Relaxed structures from a DFT study of Ta(NH3)Cl adsorbed on N-terminated ε-TaN(10-11)

They can include metastable forms and reference structures, such as a clean host or a free molecule. Learned potentials proposed many of the starting structures, and made any amorphous part.

A slab (ClH3N49Ta49), relaxed in rev-vdW-DF2 with the first 56 atoms held:
102
Lattice="10.7408 0 0 0 10.4199 0 0 0 25" pbc="T T F"
N 3.712 1.023 6
N 9.083 3.628 6
N 3.712 6.233 6
N 9.083 8.838 6
Ta 5.541 0 6.553
Ta 0.17 2.605 6.553
Ta 5.541 5.21 6.553
Ta 0.17 7.815 6.553
Ta 2.224 0 6.961
N 7.594 0.559 6.961
Ta 7.594 2.605 6.961
N 2.224 3.164 6.961
Ta 2.224 5.21 6.961
N 7.594 5.769 6.961
Ta 7.594 7.815 6.961
N 2.224 8.374 6.961
Ta 9.648 0 7.369
Ta 4.277 2.605 7.369
Ta 9.648 5.21 7.369
Ta 4.277 7.815 7.369
N 0.735 1.023 7.922
N 6.106 3.628 7.922
N 0.735 6.233 7.922
N 6.106 8.838 7.922
N 5.292 1.023 8.447
N 10.662 3.628 8.447
N 5.292 6.233 8.447
N 10.662 8.838 8.447
Ta 7.12 0 9
Ta 1.75 2.605 9
Ta 7.12 5.21 9
Ta 1.75 7.815 9
Ta 3.803 0 9.408
N 9.174 0.559 9.408
Ta 9.174 2.605 9.408
N 3.803 3.164 9.408
Ta 3.803 5.21 9.408
N 9.174 5.769 9.408
Ta 9.174 7.815 9.408
N 3.803 8.374 9.408
Ta 0.486 0 9.816
Ta 5.857 2.605 9.816
Ta 0.486 5.21 9.816
Ta 5.857 7.815 9.816
N 2.315 1.023 10.369
N 7.685 3.628 10.369
N 2.315 6.233 10.369
N 7.685 8.838 10.369
N 6.872 1.023 10.894
N 1.501 3.628 10.894
N 6.872 6.233 10.894
N 1.501 8.838 10.894
Ta 8.7 0 11.447
Ta 3.33 2.605 11.447
Ta 8.7 5.21 11.447
Ta 3.33 7.815 11.447
N 0.023 0.562 11.844
Ta 5.396 5.186 11.849
N 5.377 8.363 11.849
Ta 0.019 2.596 11.857
N 5.381 3.147 11.857
N 0.014 5.772 11.86
Ta 0.023 7.813 11.866
Ta 5.384 10.405 11.852
Ta 7.438 2.613 12.262
Ta 2.071 5.208 12.268
Ta 7.426 7.807 12.261
Ta 2.076 10.413 12.283
N 3.901 1.01 12.809
N 9.273 3.631 12.804
N 3.913 6.217 12.788
N 9.251 8.836 12.786
N 8.402 1.016 13.328
N 3.038 3.602 13.335
N 8.416 6.219 13.339
N 3.059 8.796 13.341
Ta 10.264 0.038 13.887
Ta 4.991 2.587 13.935
Ta 10.34 5.244 13.94
Ta 4.982 7.797 13.922
N 1.635 0.606 14.341
Ta 1.485 2.646 14.288
N 7.004 3.19 14.319
Ta 6.873 5.2 14.27
N 1.652 5.792 14.338
Ta 1.541 7.805 14.315
N 6.991 8.366 14.341
Ta 6.879 10.39 14.264
Ta 9.094 2.643 14.604
Ta 3.725 5.233 14.595
Ta 9.063 7.865 14.581
Ta 3.717 10.365 14.684
N 5.429 0.965 15.125
N 0 3.624 15.166
N 5.377 6.172 15.166
N 10.684 8.863 15.333
Ta 1.178 10.133 16.135
Cl 3.315 0.18 17.261
N 0.293 9.843 18.249
H 10.031 10.058 18.219
H 0.391 8.865 18.547
H 0.721 0.007 18.974

A slab (ClH3N49Ta49), relaxed in rev-vdW-DF2 with the first 56 atoms held:
102
Lattice="10.7408 0 0 0 10.4199 0 0 0 25" pbc="T T F"
N 3.712 1.023 6
N 9.083 3.628 6
N 3.712 6.233 6
N 9.083 8.838 6
Ta 5.541 0 6.553
Ta 0.17 2.605 6.553
Ta 5.541 5.21 6.553
Ta 0.17 7.815 6.553
Ta 2.224 0 6.961
N 7.594 0.559 6.961
Ta 7.594 2.605 6.961
N 2.224 3.164 6.961
Ta 2.224 5.21 6.961
N 7.594 5.769 6.961
Ta 7.594 7.815 6.961
N 2.224 8.374 6.961
Ta 9.648 0 7.369
Ta 4.277 2.605 7.369
Ta 9.648 5.21 7.369
Ta 4.277 7.815 7.369
N 0.735 1.023 7.922
N 6.106 3.628 7.922
N 0.735 6.233 7.922
N 6.106 8.838 7.922
N 5.292 1.023 8.447
N 10.662 3.628 8.447
N 5.292 6.233 8.447
N 10.662 8.838 8.447
Ta 7.12 0 9
Ta 1.75 2.605 9
Ta 7.12 5.21 9
Ta 1.75 7.815 9
Ta 3.803 0 9.408
N 9.174 0.559 9.408
Ta 9.174 2.605 9.408
N 3.803 3.164 9.408
Ta 3.803 5.21 9.408
N 9.174 5.769 9.408
Ta 9.174 7.815 9.408
N 3.803 8.374 9.408
Ta 0.486 0 9.816
Ta 5.857 2.605 9.816
Ta 0.486 5.21 9.816
Ta 5.857 7.815 9.816
N 2.315 1.023 10.369
N 7.685 3.628 10.369
N 2.315 6.233 10.369
N 7.685 8.838 10.369
N 6.872 1.023 10.894
N 1.501 3.628 10.894
N 6.872 6.233 10.894
N 1.501 8.838 10.894
Ta 8.7 0 11.447
Ta 3.33 2.605 11.447
Ta 8.7 5.21 11.447
Ta 3.33 7.815 11.447
Ta 0.029 2.579 11.849
N 5.388 8.377 11.838
N 0.011 0.54 11.862
N 5.384 3.161 11.857
Ta 5.394 5.203 11.86
N 0.012 5.766 11.855
Ta 0.011 7.808 11.858
Ta 5.388 10.412 11.852
Ta 2.063 0.003 12.269
Ta 7.445 2.603 12.264
Ta 2.064 5.207 12.272
Ta 7.44 7.807 12.269
N 3.897 1.022 12.806
N 9.291 3.613 12.785
N 3.895 6.237 12.79
N 9.258 8.837 12.803
N 8.413 0.999 13.335
N 3.049 3.616 13.349
N 8.439 6.189 13.336
N 3.026 8.827 13.338
Ta 4.971 2.649 13.936
Ta 10.361 5.187 13.928
Ta 4.91 7.867 13.889
Ta 10.347 10.393 13.941
Ta 6.851 0.039 14.268
N 1.625 0.576 14.324
Ta 1.509 2.587 14.271
N 7.027 3.184 14.325
Ta 6.909 5.19 14.268
N 1.642 5.781 14.336
Ta 1.488 7.792 14.284
N 6.968 8.397 14.286
Ta 3.728 0.036 14.608
Ta 9.103 2.63 14.589
Ta 3.759 5.274 14.589
Ta 9.059 7.759 14.679
N 5.379 1.028 15.143
N 0.016 3.564 15.165
N 10.736 8.749 15.165
N 5.403 6.277 15.317
Ta 6.587 7.676 16.178
H 6.348 5.258 17.699
H 7.924 5.762 17.689
N 6.955 6.081 17.799
Cl 6.629 9.21 17.962
H 6.846 6.458 18.747

A slab (ClH3N49Ta49), relaxed in rev-vdW-DF2 with the first 56 atoms held:
102
Lattice="10.7408 0 0 0 10.4199 0 0 0 25" pbc="T T F"
N 3.712 1.023 6
N 9.083 3.628 6
N 3.712 6.233 6
N 9.083 8.838 6
Ta 5.541 0 6.553
Ta 0.17 2.605 6.553
Ta 5.541 5.21 6.553
Ta 0.17 7.815 6.553
Ta 2.224 0 6.961
N 7.594 0.559 6.961
Ta 7.594 2.605 6.961
N 2.224 3.164 6.961
Ta 2.224 5.21 6.961
N 7.594 5.769 6.961
Ta 7.594 7.815 6.961
N 2.224 8.374 6.961
Ta 9.648 0 7.369
Ta 4.277 2.605 7.369
Ta 9.648 5.21 7.369
Ta 4.277 7.815 7.369
N 0.735 1.023 7.922
N 6.106 3.628 7.922
N 0.735 6.233 7.922
N 6.106 8.838 7.922
N 5.292 1.023 8.447
N 10.662 3.628 8.447
N 5.292 6.233 8.447
N 10.662 8.838 8.447
Ta 7.12 0 9
Ta 1.75 2.605 9
Ta 7.12 5.21 9
Ta 1.75 7.815 9
Ta 3.803 0 9.408
N 9.174 0.559 9.408
Ta 9.174 2.605 9.408
N 3.803 3.164 9.408
Ta 3.803 5.21 9.408
N 9.174 5.769 9.408
Ta 9.174 7.815 9.408
N 3.803 8.374 9.408
Ta 0.486 0 9.816
Ta 5.857 2.605 9.816
Ta 0.486 5.21 9.816
Ta 5.857 7.815 9.816
N 2.315 1.023 10.369
N 7.685 3.628 10.369
N 2.315 6.233 10.369
N 7.685 8.838 10.369
N 6.872 1.023 10.894
N 1.501 3.628 10.894
N 6.872 6.233 10.894
N 1.501 8.838 10.894
Ta 8.7 0 11.447
Ta 3.33 2.605 11.447
Ta 8.7 5.21 11.447
Ta 3.33 7.815 11.447
Ta 0.029 2.578 11.849
N 5.387 8.379 11.837
Ta 5.384 10.414 11.846
N 0.011 0.539 11.863
N 5.384 3.159 11.859
Ta 5.396 5.201 11.862
N 0.013 5.767 11.854
Ta 0.01 7.809 11.86
Ta 2.061 0.001 12.27
Ta 7.445 2.606 12.263
Ta 2.066 5.208 12.273
Ta 7.439 7.806 12.268
N 3.897 1.023 12.807
N 9.291 3.614 12.785
N 3.898 6.236 12.793
N 9.255 8.836 12.805
N 8.418 1.005 13.32
N 8.439 6.189 13.341
N 3.022 8.823 13.341
N 3.051 3.617 13.353
Ta 4.976 2.635 13.94
Ta 10.367 5.184 13.926
Ta 4.91 7.871 13.886
Ta 10.34 10.391 13.944
Ta 6.867 0.033 14.24
N 1.621 0.571 14.325
Ta 1.513 2.584 14.271
N 7.027 3.177 14.332
Ta 6.915 5.189 14.276
N 1.642 5.784 14.336
Ta 1.478 7.794 14.287
N 6.956 8.407 14.28
Ta 3.724 0.032 14.604
Ta 9.102 2.627 14.593
Ta 3.758 5.272 14.59
Ta 9.034 7.766 14.689
N 5.394 1.003 15.164
N 0.017 3.561 15.159
N 10.725 8.748 15.172
N 5.419 6.275 15.295
Ta 6.597 7.622 16.218
H 6.258 10.401 17.016
N 6.722 9.582 17.443
H 7.704 9.837 17.607
Cl 6.829 6.545 18.29
H 6.288 9.406 18.357

A slab (ClH3N49Ta49), relaxed in rev-vdW-DF2 with the first 56 atoms held:
102
Lattice="10.7408 0 0 0 10.4199 0 0 0 25" pbc="T T F"
N 3.712 1.023 6
N 9.083 3.628 6
N 3.712 6.233 6
N 9.083 8.838 6
Ta 5.541 0 6.553
Ta 0.17 2.605 6.553
Ta 5.541 5.21 6.553
Ta 0.17 7.815 6.553
Ta 2.224 0 6.961
N 7.594 0.559 6.961
Ta 7.594 2.605 6.961
N 2.224 3.164 6.961
Ta 2.224 5.21 6.961
N 7.594 5.769 6.961
Ta 7.594 7.815 6.961
N 2.224 8.374 6.961
Ta 9.648 0 7.369
Ta 4.277 2.605 7.369
Ta 9.648 5.21 7.369
Ta 4.277 7.815 7.369
N 0.735 1.023 7.922
N 6.106 3.628 7.922
N 0.735 6.233 7.922
N 6.106 8.838 7.922
N 5.292 1.023 8.447
N 10.662 3.628 8.447
N 5.292 6.233 8.447
N 10.662 8.838 8.447
Ta 7.12 0 9
Ta 1.75 2.605 9
Ta 7.12 5.21 9
Ta 1.75 7.815 9
Ta 3.803 0 9.408
N 9.174 0.559 9.408
Ta 9.174 2.605 9.408
N 3.803 3.164 9.408
Ta 3.803 5.21 9.408
N 9.174 5.769 9.408
Ta 9.174 7.815 9.408
N 3.803 8.374 9.408
Ta 0.486 0 9.816
Ta 5.857 2.605 9.816
Ta 0.486 5.21 9.816
Ta 5.857 7.815 9.816
N 2.315 1.023 10.369
N 7.685 3.628 10.369
N 2.315 6.233 10.369
N 7.685 8.838 10.369
N 6.872 1.023 10.894
N 1.501 3.628 10.894
N 6.872 6.233 10.894
N 1.501 8.838 10.894
Ta 8.7 0 11.447
Ta 3.33 2.605 11.447
Ta 8.7 5.21 11.447
Ta 3.33 7.815 11.447
N 5.388 3.168 11.838
Ta 0.029 7.788 11.849
N 0.012 0.556 11.854
Ta 0.011 2.598 11.858
Ta 5.388 5.202 11.852
N 0.011 5.75 11.862
N 5.384 8.371 11.857
Ta 5.393 10.413 11.86
Ta 7.44 2.597 12.269
Ta 2.063 5.213 12.269
Ta 7.445 7.813 12.264
Ta 2.064 10.417 12.272
N 3.895 1.027 12.79
N 9.258 3.627 12.803
N 3.897 6.232 12.806
N 9.291 8.823 12.785
N 8.44 0.979 13.336
N 3.026 3.617 13.338
N 8.413 6.208 13.335
N 3.049 8.826 13.349
Ta 4.91 2.658 13.889
Ta 10.347 5.183 13.941
Ta 4.971 7.859 13.936
Ta 10.362 10.397 13.927
N 1.642 0.571 14.336
Ta 1.488 2.582 14.283
N 6.968 3.187 14.284
Ta 6.852 5.25 14.27
N 1.624 5.786 14.324
Ta 1.509 7.797 14.271
N 7.027 8.393 14.325
Ta 6.909 10.4 14.269
Ta 3.759 0.064 14.589
Ta 3.728 5.245 14.608
Ta 9.103 7.84 14.589
Ta 9.058 2.549 14.679
N 5.378 6.239 15.143
N 10.736 3.538 15.165
N 0.016 8.773 15.165
N 5.403 1.067 15.316
Ta 6.587 2.468 16.177
H 6.367 0.037 17.667
H 7.912 0.615 17.778
N 6.925 0.886 17.817
Cl 6.651 4.023 17.943
H 6.729 1.247 18.757

A slab (ClH3N49Ta49), relaxed in rev-vdW-DF2 with the first 56 atoms held:
102
Lattice="10.7408 0 0 0 10.4199 0 0 0 25" pbc="T T F"
N 3.712 1.023 6
N 9.083 3.628 6
N 3.712 6.233 6
N 9.083 8.838 6
Ta 5.541 0 6.553
Ta 0.17 2.605 6.553
Ta 5.541 5.21 6.553
Ta 0.17 7.815 6.553
Ta 2.224 0 6.961
N 7.594 0.559 6.961
Ta 7.594 2.605 6.961
N 2.224 3.164 6.961
Ta 2.224 5.21 6.961
N 7.594 5.769 6.961
Ta 7.594 7.815 6.961
N 2.224 8.374 6.961
Ta 9.648 0 7.369
Ta 4.277 2.605 7.369
Ta 9.648 5.21 7.369
Ta 4.277 7.815 7.369
N 0.735 1.023 7.922
N 6.106 3.628 7.922
N 0.735 6.233 7.922
N 6.106 8.838 7.922
N 5.292 1.023 8.447
N 10.662 3.628 8.447
N 5.292 6.233 8.447
N 10.662 8.838 8.447
Ta 7.12 0 9
Ta 1.75 2.605 9
Ta 7.12 5.21 9
Ta 1.75 7.815 9
Ta 3.803 0 9.408
N 9.174 0.559 9.408
Ta 9.174 2.605 9.408
N 3.803 3.164 9.408
Ta 3.803 5.21 9.408
N 9.174 5.769 9.408
Ta 9.174 7.815 9.408
N 3.803 8.374 9.408
Ta 0.486 0 9.816
Ta 5.857 2.605 9.816
Ta 0.486 5.21 9.816
Ta 5.857 7.815 9.816
N 2.315 1.023 10.369
N 7.685 3.628 10.369
N 2.315 6.233 10.369
N 7.685 8.838 10.369
N 6.872 1.023 10.894
N 1.501 3.628 10.894
N 6.872 6.233 10.894
N 1.501 8.838 10.894
Ta 8.7 0 11.447
Ta 3.33 2.605 11.447
Ta 8.7 5.21 11.447
Ta 3.33 7.815 11.447
N 0.007 0.554 11.85
N 5.393 3.167 11.828
Ta 0.007 2.599 11.858
Ta 5.389 5.202 11.851
N 0.011 5.749 11.861
Ta 0.029 7.788 11.851
N 5.386 8.376 11.858
Ta 5.393 10.417 11.864
Ta 7.45 2.593 12.271
Ta 2.066 5.22 12.266
Ta 7.445 7.812 12.267
Ta 2.061 10.414 12.27
N 3.882 1.021 12.787
N 9.264 3.62 12.81
N 3.902 6.234 12.804
N 9.287 8.817 12.785
N 3.032 3.625 13.325
N 8.41 6.201 13.348
N 8.443 0.971 13.358
N 3.053 8.828 13.35
Ta 4.899 2.647 13.858
Ta 10.351 5.168 13.94
Ta 4.977 7.851 13.937
Ta 10.359 10.385 13.912
N 1.629 0.568 14.348
Ta 1.511 2.585 14.258
N 6.975 3.167 14.254
Ta 6.86 5.216 14.288
N 1.634 5.793 14.318
Ta 1.513 7.8 14.272
N 7.023 8.408 14.327
Ta 6.9 10.41 14.295
Ta 3.732 0.068 14.596
Ta 3.736 5.249 14.606
Ta 9.098 7.84 14.595
Ta 9.063 2.518 14.75
N 0.048 3.559 15.139
N 5.386 6.229 15.145
N 0.011 8.775 15.169
N 5.375 1.083 15.324
Ta 6.5 2.495 16.136
H 10.655 1.599 16.942
N 9.654 1.823 16.925
H 9.142 1.002 17.257
H 9.502 2.576 17.604
Cl 6.661 2.787 18.451
